Relaxed point defects in Cs3Bi2Cu3O6 (R-3m)

Each is one defect in a periodic cell, named by the atoms that it adds and removes. Nearby atoms may have rearranged, and its site needn't be the most stable one. Unless it was free, the lattice is the bulk crystal's, which may come from another functional.

One O vacancy (Bi8Cs12Cu12O23, charge +2), loosely relaxed in r2SCAN+rVV10:
55
Lattice="-6.5679 -3.792 8.366 0 7.584 8.366 -6.5679 3.792 -8.366" pbc="T T T"
Cu -5.034 4.495 -4.609
Cu -6.463 2.057 -4.227
Cu -8.227 4.642 -4.15
O -5.222 5.036 -2.863
Cs -3.194 1.786 -2.442
O -6.247 2.089 -2.424
Cs -6.69 7.68 -2.422
O -8.216 4.514 -2.335
Cs -10.018 1.982 -2.093
Bi -6.417 3.937 -1.547
Cs -13.046 0.082 -0.018
Cs -9.876 5.565 -0.033
Cs -3.264 5.676 0.371
Bi -3.212 1.853 1.427
Bi -6.671 7.637 1.434
O -10.88 0.653 2.064
O -9.327 3.427 2.098
O -4.906 1.014 2.278
Cs -6.283 3.971 2.32
O -8.247 6.673 2.348
O -1.647 0.934 2.409
O -3.157 3.666 2.418
O -5.083 6.73 2.414
O -6.654 9.483 2.352
Bi -9.043 1.437 2.735
Cu -9.696 4.03 3.796
Cu -5.022 0.999 4.085
Cu -8.299 6.484 4.141
Cu -3.196 3.721 4.231
Cu -11.419 6.668 4.217
Cu -4.976 6.669 4.229
Cu -9.861 1.907 5.206
O -10.195 3.907 5.562
O -6.694 -1.717 5.927
O -5.196 1.055 5.881
Cs -6.44 3.818 5.93
O -3.248 3.835 6.043
O -8.233 6.344 5.95
O -4.837 6.582 6.03
O -1.664 6.605 6.032
O -11.323 6.73 6.034
O -8.48 1.009 6.11
Bi -6.758 0.125 6.856
Bi -9.885 5.522 6.854
Bi -3.242 5.673 6.983
Cs -6.566 7.595 8.123
Bi -6.487 3.737 9.804
Cs -6.39 -0.116 10.727
Cs -9.846 5.351 10.695
O -6.619 5.607 10.685
O -8.035 2.768 10.776
O -4.917 2.817 10.776
Cs -3.317 5.705 10.898
Cu -6.621 5.711 12.495
Cu -8.116 2.794 12.587

One O vacancy (Bi8Cs12Cu12O23, charge +1, atomic moments summing to 0.8 μB), loosely relaxed in r2SCAN+rVV10:
55
Lattice="-6.5679 -3.792 8.366 0 7.584 8.366 -6.5679 3.792 -8.366" pbc="T T T"
Cu -5.072 4.55 -4.492
Cu -6.51 2.021 -4.207
Cu -8.148 4.692 -4.17
O -5.017 4.877 -2.686
Cs -6.604 7.615 -2.482
Cs -3.171 1.837 -2.434
O -6.317 2.026 -2.399
O -8.125 4.574 -2.354
Cs -9.89 1.9 -2.104
Bi -6.399 3.87 -1.498
Cs -9.864 5.605 -0.055
Cs -13.073 0.045 -0.038
Cs -3.313 5.709 0.267
Bi -3.242 1.899 1.416
Bi -6.693 7.651 1.421
O -11.185 0.803 2.091
O -9.652 3.599 2.109
O -4.899 0.994 2.27
O -8.261 6.693 2.346
O -1.655 1.013 2.391
Bi -9.21 1.535 2.417
O -3.306 3.717 2.399
Cs -6.402 3.973 2.356
O -5.103 6.745 2.397
O -6.693 9.481 2.361
Cu -9.747 4.015 3.898
Cu -5.009 0.997 4.078
Cu -3.228 3.765 4.209
Cu -11.416 6.592 4.2
Cu -8.306 6.557 4.151
Cu -4.968 6.659 4.209
Cu -9.599 1.742 5.034
O -9.893 3.797 5.716
O -6.595 -1.771 5.937
O -5.149 1.058 5.876
Cs -6.477 3.783 5.94
O -3.192 3.831 6.022
O -8.242 6.466 5.965
O -4.821 6.55 6.01
O -11.354 6.57 6.019
O -1.645 6.585 6.017
O -8.402 0.911 6.264
Bi -6.639 0.058 6.905
Bi -9.819 5.521 6.882
Bi -3.221 5.661 6.969
Cs -6.5 7.554 8.165
Bi -6.542 3.76 9.799
Cs -6.317 -0.145 10.672
Cs -9.915 5.455 10.735
O -6.622 5.628 10.69
O -4.969 2.837 10.76
O -8.133 2.858 10.761
Cs -3.34 5.728 10.887
Cu -6.581 5.703 12.501
Cu -8.157 2.805 12.572

One Cs vacancy (Bi8Cs11Cu12O24, charge -1), loosely relaxed in r2SCAN+rVV10:
55
Lattice="-6.5679 -3.792 8.366 0 7.584 8.366 -6.5679 3.792 -8.366" pbc="T T T"
Cu -6.561 1.939 -4.211
Cu -8.172 4.725 -4.211
Cu -4.962 4.72 -4.213
Cs -9.838 1.908 -2.401
Cs -3.296 1.9 -2.389
O -6.554 1.984 -2.389
O -8.134 4.701 -2.388
O -4.999 4.709 -2.39
Cs -6.568 7.575 -2.388
Bi -6.564 3.795 -1.397
Cs -6.564 0.038 0.052
Cs -9.818 5.673 0.058
Cs -3.312 5.674 0.054
Bi -9.843 1.908 1.454
Bi -3.31 1.9 1.46
Bi -6.57 7.561 1.458
O -11.459 0.96 2.333
O -1.679 0.975 2.333
O -6.567 9.437 2.333
O -4.793 0.843 2.42
O -8.342 0.854 2.387
O -10.01 3.722 2.414
O -3.153 3.721 2.405
O -8.224 6.798 2.42
O -4.912 6.796 2.408
Cu -8.242 0.86 4.191
Cu -4.878 0.871 4.223
Cu -9.948 3.801 4.217
Cu -3.193 3.791 4.21
Cu -8.254 6.726 4.225
Cu -4.872 6.715 4.212
Cs -6.572 3.795 5.254
O -6.555 -1.816 5.977
O -8.169 0.897 6.003
O -4.969 0.916 6.033
O -9.864 3.859 6.027
O -3.254 3.851 6.02
O -11.424 6.608 5.975
O -8.266 6.639 6.035
O -4.858 6.626 6.023
O -1.7 6.603 5.988
Bi -6.574 0.009 6.95
Bi -9.848 5.696 6.953
Bi -3.281 5.685 6.954
Cs -0.004 7.584 8.359
Bi -6.577 3.786 9.727
O -8.144 2.883 10.716
O -5.002 2.879 10.701
O -6.567 5.604 10.704
Cs -6.574 0 10.774
Cs -9.852 5.687 10.768
Cs -3.281 5.687 10.765
Cu -8.203 2.848 12.535
Cu -4.929 2.848 12.52
Cu -6.56 5.687 12.522

One Bi vacancy (Bi7Cs12Cu12O24, charge -3), loosely relaxed in r2SCAN+rVV10:
55
Lattice="-6.5679 -3.792 8.366 0 7.584 8.366 -6.5679 3.792 -8.366" pbc="T T T"
O -4.724 4.858 -2.465
O -6.586 1.656 -2.422
O -8.429 4.848 -2.421
Cs -9.311 2.21 -2.282
Cs -3.868 2.226 -2.268
Cs -6.574 6.915 -2.272
Cs -3.36 5.642 -0.159
Cs -6.566 0.066 -0.146
Bi -9.827 1.91 1.385
Bi -3.293 1.903 1.398
Bi -6.565 7.568 1.4
Cs -6.568 3.788 2.132
O -11.412 0.991 2.305
O -6.565 9.381 2.35
O -8.266 1.003 2.384
O -4.868 1.005 2.386
O -1.725 0.996 2.352
O -9.838 3.715 2.384
O -3.31 3.717 2.384
O -5.004 6.644 2.384
O -8.13 6.653 2.387
Cu -11.251 1.088 4.146
Cu -8.289 1.011 4.216
Cu -4.851 1.012 4.217
Cu -1.903 1.095 4.188
Cu -9.838 3.694 4.216
Cu -3.294 3.704 4.214
Cu -8.118 6.666 4.218
Cu -5.007 6.669 4.214
Cu -6.573 9.181 4.187
Cs -6.559 3.797 5.863
O -1.675 6.617 5.944
O -6.545 -1.837 5.993
O -8.109 0.973 6.032
O -5.033 0.99 6.031
O -9.78 3.866 6.031
O -3.343 3.878 6.03
O -8.229 6.523 6.032
O -4.88 6.542 6.03
O -11.434 6.623 5.993
Bi -3.23 5.719 6.935
Bi -6.566 -0.02 6.952
Bi -9.87 5.7 6.952
Cs -3.227 1.865 8.222
Bi -6.561 3.796 9.75
O -8.15 2.876 10.686
O -5.001 2.884 10.735
O -6.572 5.603 10.736
Cs -6.559 -0.009 10.927
Cs -9.855 5.698 10.927
Cs -3.264 5.696 10.912
Cu -8.195 2.852 12.508
Cu -4.96 2.875 12.556
Cu -6.556 5.644 12.557
Cs -6.571 3.79 16.666

One Bi vacancy (Bi7Cs12Cu12O24, charge -2, atomic moments summing to 1 μB), loosely relaxed in r2SCAN+rVV10:
55
Lattice="-6.5679 -3.792 8.366 0 7.584 8.366 -6.5679 3.792 -8.366" pbc="T T T"
Cu -6.719 1.933 -4.109
Cu -8.251 4.591 -4.108
O -4.735 4.857 -2.475
O -6.781 1.897 -2.365
O -8.312 4.558 -2.365
Cs -9.641 2.021 -2.319
Cs -3.875 2.234 -2.235
Cs -6.572 6.913 -2.235
Cs -3.35 5.649 -0.165
Cs -6.57 0.117 -0.123
Cs -9.753 5.627 -0.121
Bi -9.822 1.913 1.393
Bi -3.216 1.855 1.46
Bi -6.569 7.658 1.461
Cs -6.549 3.803 2.045
O -11.42 0.987 2.287
O -1.654 0.927 2.421
O -8.248 1.015 2.381
O -4.843 0.984 2.388
O -9.819 3.725 2.381
O -3.271 3.696 2.394
O -8.137 6.685 2.387
O -5.003 6.689 2.393
O -6.591 9.476 2.421
Cu -11.312 1.055 4.134
Cu -8.247 0.997 4.209
Cu -4.904 0.988 4.21
Cu -9.828 3.736 4.209
Cu -3.292 3.764 4.212
Cu -8.166 6.632 4.21
Cu -4.953 6.637 4.212
Cs -6.559 3.794 5.81
O -6.512 -1.828 5.954
O -8.111 0.947 6.027
O -5.006 0.971 6.026
O -9.8 3.876 6.027
O -3.303 3.869 6.025
O -11.408 6.644 5.954
O -8.232 6.557 6.026
O -4.868 6.577 6.025
O -1.665 6.624 5.953
Bi -6.554 -0.031 6.946
Bi -9.872 5.714 6.944
Bi -3.224 5.721 6.936
Bi -6.577 3.786 9.723
O -8.15 2.876 10.694
O -5.002 2.871 10.685
O -6.584 5.608 10.687
Cs -3.345 5.653 10.834
Cs -6.539 0.012 10.926
Cs -9.825 5.706 10.931
Cu -8.174 2.864 12.516
Cu -4.943 2.859 12.512
Cu -6.562 5.666 12.513
Cs -6.555 3.8 16.653

One interstitial O atom (Bi8Cs12Cu12O25, charge -2), loosely relaxed in r2SCAN+rVV10:
57
Lattice="-6.5679 -3.792 8.366 0 7.584 8.366 -6.5679 3.792 -8.366" pbc="T T T"
Cu -6.484 1.973 -4.222
Cu -8.066 4.655 -4.222
Cs -3.359 1.923 -2.381
Cs -9.627 1.969 -2.354
O -6.491 2 -2.41
O -4.814 4.646 -2.36
O -7.968 4.789 -2.413
Cs -6.517 7.459 -2.394
Bi -6.52 3.771 -1.304
Cs -13.084 0.004 0.029
Cs -6.602 0.111 0.034
O -8.184 2.823 0.016
Cs -9.764 5.533 0.007
Cs -3.276 5.655 0.002
Bi -9.839 1.874 1.345
Bi -6.548 7.526 1.437
Bi -3.247 1.894 1.459
O -1.766 0.765 2.339
O -6.479 9.385 2.326
O -8.39 0.84 2.437
O -11.54 1.002 2.418
O -4.897 1.106 2.406
Cs -6.747 3.677 2.391
O -2.997 3.696 2.421
O -5.009 6.562 2.406
O -8.196 6.742 2.4
O -9.861 3.638 2.462
Cu -11.457 0.925 4.212
Cu -4.885 0.931 4.209
Cu -8.271 0.988 4.243
Cu -3.192 3.776 4.222
Cu -11.488 6.591 4.172
Cu -8.176 6.607 4.208
Cu -4.88 6.613 4.212
Cu -9.884 3.66 4.274
Cs -6.506 3.811 5.931
O -6.8 -1.813 5.987
O -4.886 0.763 6.011
O -8.013 1.116 6.047
O -3.352 3.837 6.032
O -8.166 6.483 6.015
O -1.597 6.466 6.019
O -11.361 6.663 5.979
O -4.768 6.656 6.027
O -9.9 3.846 6.09
Bi -6.545 -0.01 6.953
Bi -9.824 5.711 6.963
Bi -3.232 5.666 6.976
Bi -6.565 3.791 9.794
O -5.052 2.749 10.725
O -6.38 5.611 10.748
Cs -6.436 -0.069 10.779
O -8.212 3.039 10.77
Cs -3.275 5.645 10.838
Cs -9.868 5.778 10.788
Cu -8.18 2.851 12.578
Cu -6.584 5.681 12.555

One interstitial O atom (Bi8Cs12Cu12O25, charge -1, atomic moments summing to 0.9 μB), loosely relaxed in r2SCAN+rVV10:
57
Lattice="-6.5679 -3.792 8.366 0 7.584 8.366 -6.5679 3.792 -8.366" pbc="T T T"
Cu -6.488 1.941 -4.278
Cu -8.13 4.669 -4.244
O -6.558 1.964 -2.472
Cs -9.713 1.926 -2.365
Cs -3.341 1.889 -2.378
O -4.849 4.621 -2.364
O -8.021 4.791 -2.442
Cs -6.539 7.493 -2.385
Bi -6.593 3.726 -1.393
Cs -13.074 0.014 0.004
Cs -6.583 0.083 0.027
O -8.182 2.824 0.018
Cs -9.776 5.567 0.013
Cs -3.289 5.646 0.032
Bi -9.77 1.919 1.429
Bi -3.255 1.892 1.434
Bi -6.545 7.522 1.421
O -1.76 0.777 2.316
O -6.427 9.394 2.277
O -11.507 1.024 2.424
O -4.896 1.109 2.404
Cs -6.65 3.73 2.403
O -3.007 3.688 2.415
O -5.019 6.547 2.402
O -8.195 6.769 2.403
O -8.342 0.849 2.472
O -9.796 3.685 2.498
Cu -6.585 -1.902 4.194
Cu -11.459 0.924 4.213
Cu -4.886 0.929 4.207
Cu -3.204 3.764 4.216
Cu -11.474 6.602 4.191
Cu -8.172 6.613 4.209
Cu -4.884 6.613 4.209
Cu -8.231 0.982 4.274
Cu -9.878 3.707 4.302
O -6.793 -1.816 5.993
O -4.889 0.755 6.01
Cs -6.512 3.803 5.954
O -3.363 3.834 6.025
O -8.162 6.462 6.015
O -1.592 6.453 6.02
O -11.344 6.688 5.997
O -4.758 6.672 6.022
O -8.03 1.1 6.078
O -9.947 3.844 6.114
Bi -6.543 -0.017 6.968
Bi -9.82 5.712 6.981
Bi -3.236 5.661 6.98
Bi -6.555 3.788 9.797
O -5.049 2.743 10.745
Cs -6.453 -0.038 10.78
O -8.206 3.024 10.77
O -6.392 5.609 10.753
Cs -9.835 5.743 10.782
Cs -3.274 5.651 10.819
Cu -8.175 2.837 12.578

One interstitial Cs atom (Bi8Cs13Cu12O24, charge +1), loosely relaxed in r2SCAN+rVV10:
57
Lattice="-6.5679 -3.792 8.366 0 7.584 8.366 -6.5679 3.792 -8.366" pbc="T T T"
Cu -5.267 4.841 -4.554
Cu -7.851 4.889 -4.629
Cu -6.551 2.057 -4.241
O -8.144 4.744 -2.789
O -4.986 4.756 -2.712
Cs -6.594 7.625 -2.512
Cs -9.911 1.905 -2.418
Cs -3.204 1.986 -2.385
O -6.54 2.074 -2.423
Bi -6.586 3.979 -1.63
Cs -9.762 5.683 0.149
Cs -3.359 5.578 0.196
Bi -6.561 7.765 1.356
Bi -9.752 1.623 1.557
Bi -3.421 1.609 1.598
O -1.406 1.557 1.924
O -11.736 1.393 1.99
O -9.522 3.585 2.22
O -3.825 3.509 2.334
Cs -6.634 4.194 2.265
O -8.106 6.819 2.35
O -5.017 6.804 2.326
O -6.562 9.579 2.319
O -3.689 0.543 3.339
O -9.285 0.635 3.302
Cs -6.515 0.697 3.607
Cu -9.77 3.75 4.014
Cu -3.426 3.709 4.096
Cu -4.975 6.657 4.135
Cu -8.167 6.667 4.156
Cu -9.559 1.448 5.044
Cu -3.587 1.353 5.103
O -9.937 3.732 5.823
Cs -6.573 3.689 5.865
O -3.126 3.8 5.885
O -4.905 6.455 5.929
O -11.431 6.569 5.888
O -1.748 6.689 5.873
O -6.479 -1.785 6.003
O -8.279 6.474 5.95
O -8.143 1 6.321
O -5.018 1.095 6.369
Bi -9.907 5.549 6.828
Bi -3.238 5.638 6.833
Bi -6.559 -0.046 7.164
Cs -6.578 7.574 7.89
Bi -6.572 3.854 9.667
O -8.13 2.892 10.618
O -4.991 2.944 10.631
Cs -6.466 0.183 10.742
Cs -9.865 5.524 10.727
Cs -3.266 5.487 10.698
O -6.601 5.567 10.809
Cu -8.169 2.931 12.439
Cu -4.981 2.914 12.454
Cu -6.563 5.237 12.635
Cs -6.577 3.78 16.583

One interstitial Cs atom (Bi8Cs13Cu12O24, charge +2, atomic moments summing to 1 μB), loosely relaxed in r2SCAN+rVV10:
57
Lattice="-6.5679 -3.792 8.366 0 7.584 8.366 -6.5679 3.792 -8.366" pbc="T T T"
Cu -7.836 4.941 -4.534
Cu -5.274 4.876 -4.5
Cu -6.557 2.043 -4.22
O -8.112 4.805 -2.701
O -4.997 4.808 -2.67
Cs -6.608 7.67 -2.524
Cs -9.929 1.877 -2.41
Cs -3.175 1.969 -2.388
O -6.545 2.094 -2.407
Bi -6.564 3.975 -1.587
Cs -3.31 5.557 0.233
Cs -9.809 5.7 0.151
Bi -6.579 7.777 1.359
Bi -9.764 1.571 1.604
Bi -3.37 1.554 1.624
O -11.749 1.381 2.049
O -1.37 1.579 2.027
O -9.535 3.565 2.152
O -3.85 3.46 2.284
Cs -6.646 4.214 2.255
O -8.123 6.808 2.332
O -5.018 6.798 2.286
O -6.57 9.577 2.345
O -3.681 0.498 3.372
O -9.291 0.619 3.375
Cs -6.505 0.723 3.54
Cu -9.772 3.785 3.942
Cu -3.431 3.721 4.034
Cu -8.203 6.646 4.137
Cu -4.962 6.635 4.092
Cu -9.622 1.521 5.045
Cu -3.487 1.404 5.066
O -9.916 3.694 5.749
O -3.139 3.769 5.824
Cs -6.569 3.71 5.869
O -8.299 6.446 5.931
O -4.909 6.428 5.886
O -11.437 6.53 5.912
O -1.753 6.668 5.889
O -6.491 -1.799 6.053
O -8.162 0.977 6.233
O -4.982 1.05 6.24
Bi -9.904 5.49 6.811
Bi -3.257 5.599 6.805
Bi -6.552 0 7.105
Cs -6.577 7.555 7.861
Bi -6.574 3.888 9.699
O -8.129 2.914 10.637
Cs -6.439 0.228 10.728
O -4.994 2.973 10.658
Cs -9.874 5.512 10.724
Cs -3.265 5.467 10.683
O -6.606 5.596 10.845
Cu -8.164 2.937 12.456
Cu -4.985 2.924 12.48
Cu -6.567 5.271 12.668
Cs -6.586 3.786 16.605

One interstitial Cu atom (Bi8Cs12Cu13O24, charge +1), loosely relaxed in r2SCAN+rVV10:
57
Lattice="-6.5679 -3.792 8.366 0 7.584 8.366 -6.5679 3.792 -8.366" pbc="T T T"
Cu -6.55 2.003 -4.293
Cs -9.883 1.942 -2.459
O -6.405 2.004 -2.488
O -8.218 4.587 -2.491
O -5.023 4.826 -2.474
Cs -6.536 7.552 -2.462
Cs -3.262 1.931 -2.421
Bi -6.559 3.829 -1.533
Cs -9.792 5.725 0.004
Cs -3.341 5.719 0.024
Bi -6.585 7.732 1.316
Bi -9.729 1.848 1.401
Bi -3.457 1.84 1.42
O -11.404 1.051 2.261
O -1.705 1.204 2.256
O -9.701 3.672 2.333
O -8.127 6.743 2.265
O -4.974 6.852 2.258
O -6.661 9.553 2.268
O -3.646 3.644 2.37
Cs -6.612 4.117 2.351
O -8.394 0.751 2.596
Cu -6.544 0.555 2.657
O -4.685 0.652 2.656
Cu -6.566 -1.772 4.149
Cu -11.481 1.021 4.083
Cu -1.684 1.006 4.072
Cu -9.785 3.73 4.146
Cu -4.926 6.622 4.054
Cu -8.3 6.74 4.067
Cu -3.302 3.671 4.156
Cu -8.405 0.932 4.423
Cu -4.765 1.007 4.461
O -4.944 6.295 5.832
Cs -6.648 3.721 5.91
O -2.964 3.822 5.928
O -11.612 6.465 5.921
O -8.477 6.772 5.864
O -1.826 6.807 5.918
O -6.422 -1.741 5.954
O -9.77 3.859 5.952
O -8.235 0.875 6.224
O -5.058 1.133 6.243
Bi -3.257 5.646 6.838
Bi -9.942 5.706 6.849
Bi -6.569 -0.015 7.063
Cs -6.576 7.495 7.798
Cs -6.609 -3.718 8.283
Bi -6.584 3.921 9.746
O -8.114 2.895 10.672
O -4.973 3.043 10.678
Cs -3.249 5.631 10.688
Cs -9.898 5.666 10.719
O -6.663 5.775 10.694
Cs -6.555 0.067 10.783
Cu -8.221 2.935 12.483
Cu -5.023 2.882 12.487

One interstitial Bi atom (Bi9Cs12Cu12O24, charge +3), loosely relaxed in r2SCAN+rVV10:
57
Lattice="-6.5679 -3.792 8.366 0 7.584 8.366 -6.5679 3.792 -8.366" pbc="T T T"
Cu -6.562 1.992 -4.133
O -4.882 4.837 -2.682
O -8.227 4.856 -2.642
Cs -6.562 7.704 -2.476
Cs -9.844 1.811 -2.299
Cs -3.281 1.801 -2.273
O -6.562 2.151 -2.324
Bi -6.548 4.087 -1.634
Cs -6.584 11.231 0.058
Bi -6.558 7.675 1.391
Bi -3.697 1.85 1.621
Bi -9.471 1.865 1.602
O -11.19 0.832 2.082
O -1.985 0.821 2.128
O -10.064 3.769 2.096
O -3.091 3.764 2.053
Cs -6.577 4.139 2.251
O -8.155 6.704 2.283
O -4.957 6.709 2.275
O -6.569 9.439 2.442
O -8.33 1.692 3.384
O -4.853 1.752 3.401
Bi -6.564 0.369 3.924
Cu -11.558 0.86 3.862
Cu -1.602 0.871 3.903
Cu -9.946 3.985 3.914
Cu -3.184 4.006 3.871
Cu -8.27 6.604 4.091
Cu -4.848 6.584 4.083
Cu -9.572 1.677 5.011
Cu -3.586 1.748 5.044
O -9.785 3.78 5.73
O -3.309 3.762 5.691
O -5.135 0.619 5.767
O -7.913 0.73 5.788
Cs -6.58 3.761 5.809
O -11.446 6.51 5.947
O -8.315 6.549 5.899
O -4.838 6.499 5.893
O -1.712 6.516 5.94
O -6.632 -1.993 6.338
Bi -3.281 5.524 6.826
Bi -9.857 5.552 6.838
Bi -6.542 -0.097 7.136
Cs -6.566 7.536 7.852
Cs -9.779 1.987 8.437
Cs -3.335 1.98 8.461
Bi -6.569 3.974 9.817
Cs -6.572 -0.021 10.742
O -8.13 2.964 10.69
O -4.991 2.999 10.697
Cs -9.933 5.604 10.81
Cs -3.188 5.591 10.793
O -6.592 5.639 11.086
Cu -8.207 2.848 12.5
Cu -4.943 2.861 12.507
Cu -6.611 5.222 12.908

One interstitial Bi atom (Bi9Cs12Cu12O24, charge +4, atomic moments summing to 1 μB), loosely relaxed in r2SCAN+rVV10:
57
Lattice="-6.5679 -3.792 8.366 0 7.584 8.366 -6.5679 3.792 -8.366" pbc="T T T"
Cu -6.567 2.016 -4.112
O -4.847 4.821 -2.714
O -8.217 4.863 -2.667
Cs -6.566 7.721 -2.472
Cs -9.843 1.784 -2.297
Cs -3.287 1.768 -2.276
O -6.558 2.187 -2.306
Bi -6.535 4.123 -1.64
Cs -6.592 11.203 0.047
Bi -6.561 7.677 1.411
Bi -9.49 1.866 1.584
Bi -3.678 1.861 1.611
O -11.206 0.835 2.058
O -1.979 0.818 2.113
O -10.075 3.766 2.093
O -3.067 3.766 2.07
Cs -6.584 4.135 2.238
O -8.157 6.694 2.289
O -4.964 6.692 2.28
O -6.574 9.438 2.468
O -8.352 1.681 3.372
O -4.832 1.749 3.396
Cu -11.554 0.85 3.836
Bi -6.556 0.354 3.909
Cu -1.598 0.872 3.884
Cu -9.948 3.988 3.907
Cu -3.182 4.008 3.884
Cu -8.272 6.59 4.092
Cu -4.848 6.559 4.082
Cu -9.547 1.691 4.965
Cu -3.608 1.767 5.026
O -5.139 0.627 5.742
O -7.926 0.729 5.75
O -3.324 3.747 5.698
O -9.781 3.758 5.715
Cs -6.577 3.783 5.828
O -11.439 6.494 5.944
O -8.311 6.52 5.897
O -4.84 6.476 5.89
O -1.717 6.493 5.934
O -6.626 -1.959 6.389
Bi -9.857 5.531 6.833
Bi -3.284 5.515 6.833
Bi -6.553 -0.05 7.129
Cs -6.563 7.539 7.844
Cs -9.789 2 8.47
Cs -3.329 1.997 8.487
Bi -6.569 4 9.844
Cs -6.571 -0.006 10.749
O -8.136 2.981 10.693
O -4.997 2.999 10.701
Cs -9.941 5.591 10.807
Cs -3.187 5.586 10.79
O -6.583 5.65 11.144
Cu -8.214 2.843 12.497
Cu -4.942 2.855 12.507
Cu -6.599 5.238 12.964

O in place of one Cs atom (Bi8Cs11Cu12O25, charge -1), loosely relaxed in r2SCAN+rVV10:
56
Lattice="-6.5679 -3.792 8.366 0 7.584 8.366 -6.5679 3.792 -8.366" pbc="T T T"
Cu -6.653 1.825 -3.98
O -8.258 4.812 -2.458
O -4.934 4.788 -2.47
Cs -9.934 1.88 -2.325
Cs -3.253 1.894 -2.335
Cs -6.577 7.631 -2.254
O -6.684 1.937 -2.174
Bi -6.601 3.99 -1.54
Cs -6.593 -0.036 0.117
Cs -9.82 5.68 0.108
Cs -3.345 5.672 0.09
Cs -6.573 11.278 0.104
O -6.59 5.118 0.215
Bi -3.366 1.916 1.446
Bi -9.807 1.935 1.472
Bi -6.59 7.421 1.55
O -11.303 0.772 2.302
O -1.717 1.003 2.295
O -4.831 0.862 2.42
O -8.195 1.158 2.472
O -10.175 3.685 2.478
O -3.299 3.685 2.482
O -4.909 6.731 2.517
O -8.133 6.523 2.563
O -6.718 9.26 2.59
Cs -6.543 3.818 3.044
Cu -11.425 0.88 4.107
Cu -1.744 0.992 4.112
Cu -4.874 0.852 4.232
Cu -6.618 -1.961 4.339
Cu -8.258 0.955 4.273
Cu -3.218 3.727 4.293
Cu -10.022 3.752 4.282
Cu -1.612 6.633 4.285
Cu -11.52 6.66 4.281
Cu -4.884 6.746 4.321
Cu -8.225 6.692 4.352
O -4.925 0.792 6.035
O -8.256 0.747 6.066
O -9.924 3.85 6.079
O -3.139 3.863 6.09
O -11.468 6.564 6.102
O -1.706 6.633 6.105
O -8.366 6.791 6.142
O -4.818 6.754 6.122
O -6.563 -1.857 6.163
Bi -6.572 0.039 7.011
Bi -9.847 5.668 7.028
Bi -3.304 5.688 7.02
Bi -6.582 3.803 9.849
O -8.106 2.807 10.829
O -4.97 2.966 10.83
Cs -9.868 5.612 10.844
Cs -6.642 0.035 10.868
O -6.699 5.589 10.885
Cs -3.265 5.635 10.86

O in place of one Cs atom (Bi8Cs11Cu12O25, charge -3), loosely relaxed in r2SCAN+rVV10:
56
Lattice="-6.5679 -3.792 8.366 0 7.584 8.366 -6.5679 3.792 -8.366" pbc="T T T"
Cu -6.468 2.015 -4.092
Cu -8.043 4.741 -4.103
Cs -3.329 1.956 -2.315
Cs -9.606 2.054 -2.265
O -6.449 2.059 -2.275
O -7.983 4.783 -2.285
O -4.864 4.766 -2.284
Cs -6.521 7.508 -2.318
Bi -6.497 3.832 -1.166
Cs -13.056 0.027 0.117
Cs -6.618 0.118 0.068
Cs -9.775 5.6 0.069
O -8.131 2.922 0.184
Bi -9.802 1.934 1.423
Bi -3.241 1.895 1.5
Bi -6.527 7.596 1.499
O -4.825 0.941 2.407
O -1.679 0.931 2.445
O -8.198 6.796 2.406
O -8.351 0.925 2.531
O -11.471 0.969 2.485
O -9.958 3.692 2.532
O -3.21 3.711 2.463
O -5.018 6.61 2.487
O -6.478 9.428 2.452
Cs -6.712 3.709 2.85
Cu -4.866 0.891 4.219
Cu -8.238 6.755 4.219
Cu -8.339 0.909 4.344
Cu -11.453 0.971 4.284
Cu -9.94 3.704 4.344
Cu -3.182 3.791 4.274
Cu -4.918 6.687 4.296
O -4.887 0.821 6.019
O -8.316 6.761 6.018
O -6.562 -1.853 6.093
O -8.175 0.818 6.15
O -3.098 3.886 6.076
O -11.465 6.583 6.084
O -4.769 6.738 6.098
O -1.653 6.653 6.121
O -9.901 3.882 6.15
Bi -6.494 0 7.003
Bi -9.813 5.75 7.002
Bi -3.252 5.701 7.025
Cs -9.817 1.911 8.391
Bi -6.577 3.796 9.81
O -8.129 2.912 10.842
O -5.005 2.902 10.808
O -6.549 5.603 10.816
Cs -9.838 5.815 10.849
Cs -6.46 -0.046 10.859
Cs -3.316 5.673 10.914
Cu -4.976 2.872 12.635
Cu -6.56 5.632 12.643
Cu -8.129 2.904 12.665

O in place of one Cs atom (Bi8Cs11Cu12O25, charge -2, atomic moments summing to 0.9 μB), loosely relaxed in r2SCAN+rVV10:
56
Lattice="-6.5679 -3.792 8.366 0 7.584 8.366 -6.5679 3.792 -8.366" pbc="T T T"
Cu -4.927 4.627 -4.172
Cu -8.215 4.707 -4.136
O -5.024 4.649 -2.365
Cs -9.851 1.921 -2.311
O -6.592 1.883 -2.32
Cs -3.333 1.91 -2.315
O -8.179 4.618 -2.327
Cs -6.569 7.437 -2.272
Bi -6.581 3.816 -1.276
Cs -6.589 0.005 0.055
Cs -9.794 5.682 0.056
Cs -3.381 5.662 0.053
Cs -6.577 11.303 0.086
O -6.569 5.599 0.154
Bi -9.841 1.905 1.485
Bi -3.306 1.872 1.482
Bi -6.585 7.436 1.483
O -11.341 0.798 2.38
O -4.806 0.83 2.427
O -1.662 1.031 2.41
O -10.132 3.707 2.434
O -8.2 1.17 2.477
O -3.354 3.676 2.471
O -4.942 6.765 2.548
O -6.673 9.411 2.471
O -8.148 6.63 2.567
Cs -6.568 3.888 2.942
Cu -4.879 0.858 4.238
Cu -9.997 3.757 4.241
Cu -8.265 0.958 4.279
Cu -3.242 3.726 4.282
Cu -1.614 6.644 4.277
Cu -6.616 9.389 4.261
Cu -8.215 6.747 4.367
Cu -4.932 6.758 4.357
O -4.949 0.822 6.044
O -9.919 3.835 6.041
O -6.536 -1.858 6.125
O -8.263 0.733 6.073
O -3.131 3.851 6.077
O -11.491 6.559 6.09
O -1.721 6.661 6.092
O -4.83 6.693 6.161
O -8.382 6.764 6.166
Bi -6.577 0.015 7.01
Bi -9.888 5.642 7.016
Bi -3.271 5.668 7.033
Bi -6.601 3.805 9.828
O -8.105 2.788 10.819
O -4.983 2.986 10.818
Cs -9.908 5.618 10.838
O -6.734 5.595 10.849
Cs -3.248 5.619 10.847
Cs -6.629 0.033 10.884
Cu -4.977 2.874 12.639
Cu -6.617 5.63 12.669
